Relaxed crystal structures

Eu6N3Br2F (P-3m1), relaxed in r2SCAN+rVV10:
{"group": "P-3m1", "cell": {"a": 3.71, "c": 20.371}, "sites": [["Eu", "2c", 0, 0, 0.2911], ["Eu", "2d", "1/3", "2/3", 0.0653], ["Eu", "2d", "1/3", "2/3", 0.5778], ["N", "1a", 0, 0, 0], ["N", "2d", "1/3", "2/3", 0.3567], ["Br", "2d", "1/3", "2/3", 0.8217], ["F", "1b", 0, 0, 0.5]]}

Sr2NBr (P-3m1), relaxed in r2SCAN+rVV10:
{"group": "P-3m1", "cell": {"a": 3.852, "c": 7.475}, "sites": [["N", "1a", 0, 0, 0], ["Sr", "2d", "1/3", "2/3", 0.1818], ["Br", "1b", 0, 0, 0.5]]}

Sr2N (P-3m1), relaxed in r2SCAN+rVV10:
{"group": "P-3m1", "cell": {"a": 3.816, "c": 6.985}, "sites": [["N", "1a", 0, 0, 0], ["Sr", "2d", "1/3", "2/3", 0.1953]]}

Be2VN3 (P-3m1), relaxed in r2SCAN+rVV10:
{"group": "P-3m1", "cell": {"a": 2.798, "c": 7.076}, "sites": [["N", "1a", 0, 0, 0], ["Be", "2d", "1/3", "2/3", 0.1058], ["N", "2d", "1/3", "2/3", 0.347], ["V", "1b", 0, 0, 0.5]]}

Ti2Be2CN2 (R-3m), relaxed in r2SCAN+rVV10:
{"group": "R-3m", "cell": {"a": 2.979, "c": 22.805}, "sites": [["C", "3a", 0, 0, 0], ["Ti", "6c", 0, 0, 0.3842], ["N", "6c", 0, 0, 0.2149], ["Be", "6c", 0, 0, 0.1371]]}

V2Be2CN2 (P-3m1), relaxed in r2SCAN+rVV10:
{"group": "P-3m1", "cell": {"a": 2.884, "c": 15.086}, "sites": [["C", "1a", 0, 0, 0], ["C", "1b", 0, 0, 0.5], ["V", "2d", "1/3", "2/3", 0.0696], ["V", "2d", "1/3", "2/3", 0.4197], ["N", "2d", "1/3", "2/3", 0.8271], ["N", "2c", 0, 0, 0.3199], ["Be", "2c", 0, 0, 0.2004], ["Be", "2d", "1/3", "2/3", 0.7056]]}

V2Be2CN2 (R-3m), relaxed in r2SCAN+rVV10:
{"group": "R-3m", "cell": {"a": 2.932, "c": 22.122}, "sites": [["C", "3a", 0, 0, 0], ["V", "6c", 0, 0, 0.38], ["N", "6c", 0, 0, 0.2165], ["Be", "6c", 0, 0, 0.1353]]}

TiBe2CN (P-3m1), relaxed in r2SCAN:
{"group": "P-3m1", "cell": {"a": 2.982, "c": 10.245}, "sites": [["Ti", "2c", 0, 0, 0.2541], ["N", "2d", "1/3", "2/3", 0.1074], ["Be", "2d", "1/3", "2/3", 0.9342], ["C", "2d", "1/3", "2/3", 0.6198], ["Be", "2d", "1/3", "2/3", 0.4339]]}

ThNI (P-3m1), relaxed in r2SCAN+rVV10:
{"group": "P-3m1", "cell": {"a": 4.071, "c": 11.599}, "sites": [["Th", "2d", "1/3", "2/3", 0.125], ["N", "2d", "1/3", "2/3", 0.9218], ["I", "2c", 0, 0, 0.3257]]}

FeTi2N3 (P-3m1), relaxed in r2SCAN:
{"group": "P-3m1", "cell": {"a": 2.997, "c": 7.34}, "sites": [["Fe", "1a", 0, 0, 0], ["N", "2d", "1/3", "2/3", 0.1768], ["Ti", "2d", "1/3", "2/3", 0.6707], ["N", "1b", 0, 0, 0.5]]}

NiTi2N3 (P-3m1), relaxed in r2SCAN+rVV10:
{"group": "P-3m1", "cell": {"a": 2.984, "c": 7.23}, "sites": [["Ni", "1a", 0, 0, 0], ["N", "2d", "1/3", "2/3", 0.1726], ["Ti", "2d", "1/3", "2/3", 0.6723], ["N", "1b", 0, 0, 0.5]]}

Be3TiN3 (P63/mmc), relaxed in r2SCAN+rVV10:
{"group": "P6_3/mmc", "cell": {"a": 2.876, "c": 14.75}, "sites": [["Ti", "2a", 0, 0, 0], ["N", "4f", "1/3", "2/3", 0.0902], ["Be", "4f", "1/3", "2/3", 0.6369], ["Be", "2c", "1/3", "2/3", 0.25], ["N", "2d", "1/3", "2/3", 0.75]]}

BeTiN2 (P-3m1), relaxed in r2SCAN:
{"group": "P-3m1", "cell": {"a": 2.939, "c": 9.47}, "sites": [["N", "1a", 0, 0, 0], ["Be", "2d", "1/3", "2/3", 0.0779], ["N", "2d", "1/3", "2/3", 0.2582], ["Ti", "2d", "1/3", "2/3", 0.6411], ["N", "1b", 0, 0, 0.5]]}

Nb2AlN (P-3m1), relaxed in r2SCAN:
{"group": "P-3m1", "cell": {"a": 2.974, "c": 7.384}, "sites": [["N", "1a", 0, 0, 0], ["Nb", "2d", "1/3", "2/3", 0.1842], ["Al", "1b", 0, 0, 0.5]]}

ZrNS (P-3m1), relaxed in r2SCAN:
{"group": "P-3m1", "cell": {"a": 3.662, "c": 8.216}, "sites": [["Zr", "2d", "1/3", "2/3", 0.1606], ["N", "2d", "1/3", "2/3", 0.8944], ["S", "2c", 0, 0, 0.3753]]}

Ca2N (P-3m1), relaxed in r2SCAN+rVV10:
{"group": "P-3m1", "cell": {"a": 3.578, "c": 6.429}, "sites": [["N", "1a", 0, 0, 0], ["Ca", "2d", "1/3", "2/3", 0.1938]]}

Ca2N (P63/mmc), relaxed in r2SCAN+rVV10:
{"group": "P6_3/mmc", "cell": {"a": 3.573, "c": 13.034}, "sites": [["N", "2a", 0, 0, 0], ["Ca", "4f", "1/3", "2/3", 0.0956]]}

MgTi2CN2 (P-3m1), relaxed in r2SCAN+rVV10:
{"group": "P-3m1", "cell": {"a": 3.023, "c": 7.481}, "sites": [["Mg", "1a", 0, 0, 0], ["N", "2d", "1/3", "2/3", 0.1788], ["Ti", "2d", "1/3", "2/3", 0.6708], ["C", "1b", 0, 0, 0.5]]}
